Relaxed surfaces of K2CuP (Cmcm)

Miller indices refer to the conventional cell with roughly a = 9.9 Å, b = 7.4 Å, c = 5.7 Å. A slab's termination, or an adsorbate's site, needn't be the most stable one. Unless it was free, the lattice is the bulk crystal's, which may come from another functional.

A (100) slab with H added as an adsorbate (4 Cu, 1 H, 8 K and 4 P atoms, net moment 0.8 μB), relaxed in r2SCAN with the first 8 atoms held:
17
Lattice="5.7109 0 0 0 7.4012 0 0 0 23.7923" pbc="T T F"
K 4.283 2.26 6.524
K 1.428 5.141 6.524
Cu 0 0 8.248
Cu 2.855 0 8.248
P 1.428 1.711 8.176
P 4.283 5.69 8.176
K 4.283 2.686 9.85
K 1.428 4.716 9.85
K 4.283 6.518 11.356
K 1.428 1.145 11.68
Cu 2.967 3.816 13.044
Cu 5.598 3.816 13.044
P 1.427 5.427 12.963
P 4.283 2.073 13.185
H 1.43 6.015 14.287
K 4.282 6.466 14.991
K 1.427 2.464 15.551

A (100) slab with H added as an adsorbate (4 Cu, 1 H, 8 K and 4 P atoms, net moment 1 μB), relaxed in r2SCAN with the first 8 atoms held:
17
Lattice="5.7109 0 0 0 7.4012 0 0 0 23.7923" pbc="T T F"
K 4.283 2.26 6.524
K 1.428 5.141 6.524
Cu 0 0 8.248
Cu 2.855 0 8.248
P 1.428 1.711 8.176
P 4.283 5.69 8.176
K 4.283 2.686 9.85
K 1.428 4.716 9.85
K 1.407 1.036 11.476
K 4.294 6.367 11.474
Cu 2.855 3.703 12.98
P 4.26 1.99 13.062
P 1.441 5.408 13.059
Cu 5.703 3.7 13.507
K 1.459 1.456 14.871
K 4.239 5.958 14.865
H 0.003 3.714 15.112

A (100) slab with H added as an adsorbate (4 Cu, 1 H, 8 K and 4 P atoms, net moment 1 μB), relaxed in r2SCAN with the first 8 atoms held:
17
Lattice="5.7109 0 0 0 7.4012 0 0 0 23.7923" pbc="T T F"
K 4.283 2.26 6.524
K 1.428 5.141 6.524
Cu 0 0 8.248
Cu 2.855 0 8.248
P 1.428 1.711 8.176
P 4.283 5.69 8.176
K 4.283 2.686 9.85
K 1.428 4.716 9.85
K 1.424 0.926 11.473
K 4.284 6.275 11.802
P 4.283 1.985 12.919
Cu 0.075 3.56 13.033
Cu 2.784 3.565 13.035
P 1.427 5.279 13.166
K 1.546 0.806 15.159
K 4.3 5.122 15.45
H 4.121 0.166 16.097

A (100) slab (4 Cu, 8 K and 4 P atoms), relaxed in r2SCAN with the first 8 atoms held:
16
Lattice="5.7109 0 0 0 7.4012 0 0 0 23.7923" pbc="T T F"
K 4.283 2.26 6.524
K 1.428 5.141 6.524
Cu 0 0 8.248
Cu 2.855 0 8.248
P 1.428 1.711 8.176
P 4.283 5.69 8.176
K 4.283 2.686 9.85
K 1.428 4.716 9.85
K 1.428 1.016 11.44
K 4.283 6.385 11.44
Cu 2.856 3.701 13.041
Cu 5.709 3.701 13.041
P 4.283 1.989 13.114
P 1.427 5.41 13.116
K 1.427 1.442 14.766
K 4.282 5.963 14.764
